Relaxed surfaces of Ti5ON4 (Immm)

Miller indices refer to the conventional cell with roughly a = 3.0 Å, b = 4.3 Å, c = 15.1 Å. A slab's termination, or an adsorbate's site, needn't be the most stable one. Unless it was free, the lattice is the bulk crystal's, which may come from another functional.

A (105) slab with N2Ti7O5 beyond the crystal's formula (N38O14Ti52), relaxed in r2SCAN:
104
Lattice="4.2356 0 0 0 21.215 0 0 0 27.4289" pbc="T T F"
O 2.118 16.865 7.378
Ti 0 16.841 7.507
N 2.118 10.508 9.334
N 0 12.677 9.337
Ti 2.118 17.236 9.327
N 0 0.078 9.354
N 2.118 2.198 9.438
O 0 4.25 9.448
N 2.118 6.37 9.416
N 0 16.968 9.369
N 2.118 19.213 9.425
O 0 8.458 9.451
Ti 0 14.674 9.512
O 2.118 14.719 9.503
Ti 0 19.267 9.53
Ti 2.118 0.071 9.6
Ti 0 2.053 9.631
Ti 2.118 8.46 9.646
Ti 0 10.661 9.602
Ti 2.118 12.544 9.572
Ti 2.118 4.297 9.676
Ti 0 6.336 9.667
Ti 0 16.972 11.432
Ti 0 0.075 11.52
Ti 2.118 10.591 11.502
Ti 0 12.718 11.548
N 0 14.857 11.538
N 2.118 17.024 11.507
N 0 19.142 11.526
N 2.118 0.032 11.609
Ti 2.118 2.132 11.634
N 2.118 4.259 11.647
Ti 0 4.362 11.632
N 2.118 8.495 11.608
N 0 10.606 11.617
O 2.118 12.761 11.632
Ti 2.118 15.001 11.569
Ti 2.118 19.124 11.594
O 0 2.202 11.7
N 0 6.407 11.668
Ti 2.118 6.381 11.664
Ti 0 8.489 11.67
Ti 0 19.048 13.544
Ti 2.118 8.462 13.627
Ti 0 14.904 13.648
N 2.118 14.893 13.649
N 0 17.021 13.641
O 0 0.043 13.714
Ti 2.118 0.043 13.714
N 2.118 2.154 13.734
Ti 2.118 4.262 13.732
Ti 0 10.65 13.714
O 2.118 10.65 13.714
N 0 12.771 13.668
Ti 2.118 17.039 13.697
N 2.118 19.146 13.695
N 0 4.279 13.788
Ti 0 6.396 13.781
N 2.118 6.407 13.78
N 0 8.53 13.761
Ti 2.118 12.838 13.802
Ti 0 2.253 13.885
O 0 19.098 15.729
N 2.118 0.053 15.819
Ti 2.118 2.176 15.835
O 2.118 8.54 15.797
N 0 10.694 15.812
Ti 0 12.811 15.759
N 2.118 12.805 15.821
N 0 14.893 15.761
Ti 2.118 14.919 15.765
Ti 0 16.938 15.797
N 2.118 17.041 15.781
Ti 2.118 19.168 15.794
Ti 0 0.01 15.909
N 0 2.158 15.903
N 2.118 4.277 15.922
Ti 2.118 6.299 15.86
N 0 6.444 15.891
Ti 0 8.583 15.881
Ti 2.118 10.709 15.926
Ti 0 4.328 15.997
Ti 2.118 0.015 17.829
Ti 0 10.639 17.827
Ti 2.118 12.84 17.783
Ti 0 14.964 17.761
Ti 2.118 17.004 17.753
Ti 0 19.247 17.798
Ti 0 2.033 17.899
Ti 0 6.626 17.917
O 2.118 6.581 17.926
Ti 2.118 8.757 17.857
N 2.118 2.087 18.004
O 0 12.842 17.978
N 2.118 14.93 18.013
O 0 17.05 17.981
N 2.118 19.102 17.991
N 0 0.008 18.075
Ti 2.118 4.064 18.102
N 0 4.332 18.06
N 0 8.623 18.092
N 2.118 10.792 18.095
Ti 0 4.459 19.922
O 2.118 4.435 20.051

A (105) slab with N2Ti5O3 beyond the crystal's formula (N38O12Ti50), relaxed in r2SCAN:
100
Lattice="8.4713 0 0 -2.1178 10.6075 0 0 0 27.4289" pbc="T T F"
N 2.118 2.166 9.378
N 6.353 2.162 9.366
O -0.005 4.253 9.409
O 4.238 4.25 9.41
N 2.11 6.377 9.38
N 6.362 6.381 9.376
O 0 8.491 9.432
N 4.236 8.506 9.418
N -2.108 10.604 9.353
N 2.107 10.601 9.352
Ti 6.352 0.049 9.598
Ti 2.118 0.124 9.599
Ti -0.026 2.021 9.597
Ti 4.261 2.021 9.599
Ti 2.129 4.253 9.623
Ti 6.341 4.262 9.621
Ti 0.001 6.372 9.616
Ti 4.234 6.426 9.605
Ti 2.209 8.511 9.595
Ti 6.261 8.517 9.596
Ti 0.024 0.016 11.511
Ti 4.21 0.022 11.51
N 2.116 0.013 11.611
N 6.354 0.026 11.613
Ti 2.121 2.116 11.565
Ti 6.35 2.138 11.566
N 2.117 4.252 11.604
N 6.355 4.254 11.61
Ti -0.003 4.378 11.59
Ti 4.239 4.362 11.6
N 0.001 6.428 11.615
Ti 2.103 6.375 11.579
N 4.235 6.415 11.607
Ti 6.369 6.363 11.571
Ti 0 8.516 11.625
N 2.123 8.515 11.564
Ti 4.234 8.514 11.617
N 6.347 8.509 11.566
O 0.001 2.173 11.658
O 4.234 2.171 11.663
Ti 2.12 8.455 13.582
Ti 6.351 8.459 13.582
O 0 0.043 13.714
Ti 2.117 0.048 13.708
O 4.236 0.043 13.714
Ti 6.355 0.038 13.721
N 2.119 2.158 13.694
N 6.353 2.154 13.705
N 0 4.277 13.711
Ti 2.116 4.274 13.706
N 4.235 4.281 13.714
Ti 6.355 4.275 13.716
Ti -0.002 6.418 13.712
N 2.118 6.412 13.715
Ti 4.237 6.419 13.723
N 6.353 6.416 13.718
N 0.001 8.539 13.724
N 4.235 8.535 13.734
Ti 0.003 2.233 13.846
Ti 4.234 2.237 13.847
N 2.117 0.059 15.816
N 6.355 0.073 15.818
Ti 2.119 2.179 15.812
Ti 6.353 2.177 15.804
N 2.119 4.277 15.822
N 6.353 4.264 15.814
Ti 2.115 6.331 15.829
Ti 6.356 6.315 15.839
N -0.001 6.438 15.819
N 4.236 6.441 15.825
O 2.12 8.521 15.766
O 6.352 8.52 15.771
Ti 4.261 0.064 15.919
Ti 8.447 0.069 15.918
N 0.006 2.184 15.863
N 4.23 2.178 15.864
Ti -0.016 4.33 15.858
Ti 4.251 4.318 15.85
Ti 0.004 8.554 15.862
Ti 4.232 8.577 15.864
Ti 2.119 0.036 17.831
Ti 0.092 2.176 17.833
Ti 4.145 2.182 17.834
Ti 2.119 4.266 17.824
Ti 6.353 4.321 17.813
Ti 0.012 6.43 17.808
Ti 4.225 6.44 17.806
Ti 2.092 8.672 17.83
Ti 6.379 8.672 17.832
Ti 4.235 10.569 17.83
N 2.118 2.186 18.011
O 6.354 2.202 17.997
N 4.244 4.316 18.049
O 2.115 6.442 18.019
O 6.358 6.44 18.02
N -0.01 0.089 18.076
N 4.247 0.092 18.077
N -0.008 4.312 18.053
N 0.001 8.531 18.063
N 4.235 8.527 18.051

A (105) slab with Ti7O5 beyond the crystal's formula (N36O14Ti52), relaxed in r2SCAN:
102
Lattice="4.2356 0 0 0 21.215 0 0 0 27.4289" pbc="T T F"
O 2.118 16.867 7.383
Ti 0 16.844 7.512
N 2.118 10.566 9.318
Ti 2.118 17.224 9.335
N 0 0.087 9.394
N 2.118 2.171 9.413
O 0 4.303 9.392
O 0 8.411 9.403
N 0 12.701 9.351
N 0 16.976 9.375
N 2.118 19.212 9.43
Ti 0 14.702 9.511
O 2.118 14.741 9.514
Ti 0 19.255 9.536
Ti 2.118 0.084 9.603
Ti 0 2.1 9.622
Ti 2.118 8.589 9.645
Ti 0 10.672 9.598
Ti 2.118 12.571 9.572
Ti 2.118 4.187 9.674
Ti 0 6.356 9.663
Ti 0 16.975 11.434
Ti 0 0.019 11.541
Ti 2.118 10.576 11.504
Ti 0 12.764 11.55
N 0 14.88 11.545
N 2.118 17.016 11.516
N 0 19.118 11.539
N 2.118 0.046 11.614
Ti 2.118 2.142 11.636
N 2.118 4.247 11.642
Ti 0 4.375 11.593
N 0 6.406 11.643
N 2.118 8.493 11.602
N 0 10.629 11.618
O 2.118 12.746 11.634
Ti 2.118 14.971 11.597
Ti 2.118 19.146 11.596
O 0 2.17 11.685
Ti 2.118 6.371 11.699
Ti 0 8.466 11.654
Ti 2.118 8.472 13.616
Ti 0 19.037 13.558
O 0 0.043 13.714
Ti 2.118 0.043 13.714
N 2.118 2.15 13.732
Ti 2.118 4.257 13.72
Ti 0 10.65 13.714
O 2.118 10.65 13.714
N 0 12.774 13.677
Ti 0 14.909 13.67
N 2.118 14.898 13.673
N 0 17.019 13.655
Ti 2.118 17.043 13.709
N 2.118 19.15 13.697
N 0 4.281 13.774
Ti 0 6.391 13.759
N 2.118 6.402 13.756
N 0 8.526 13.752
Ti 2.118 12.828 13.813
Ti 0 2.264 13.871
Ti 2.118 14.929 15.73
O 0 19.131 15.744
N 2.118 0.04 15.815
Ti 2.118 2.154 15.832
Ti 2.118 6.329 15.832
O 2.118 8.554 15.795
N 0 10.671 15.811
Ti 0 12.834 15.775
N 2.118 12.807 15.827
N 0 14.894 15.786
Ti 0 16.925 15.836
N 2.118 17.053 15.787
Ti 2.118 19.159 15.793
Ti 0 0.066 15.888
N 0 2.182 15.889
N 2.118 4.284 15.913
N 0 6.421 15.884
Ti 0 8.536 15.879
Ti 2.118 10.724 15.925
Ti 0 4.325 15.995
Ti 2.118 0.001 17.826
Ti 0 10.628 17.831
Ti 2.118 12.712 17.784
Ti 0 14.944 17.766
Ti 2.118 17.113 17.755
Ti 0 19.2 17.807
Ti 0 2.045 17.893
Ti 0 6.598 17.918
O 2.118 6.559 17.915
Ti 2.118 8.729 17.857
N 0 -0.001 18.035
N 2.118 2.088 17.999
O 0 12.89 18.026
O 0 16.997 18.037
N 2.118 19.129 18.016
Ti 2.118 4.077 18.094
N 0 4.324 18.054
N 0 8.6 18.078
N 2.118 10.734 18.11
Ti 0 4.456 19.917
O 2.118 4.433 20.046
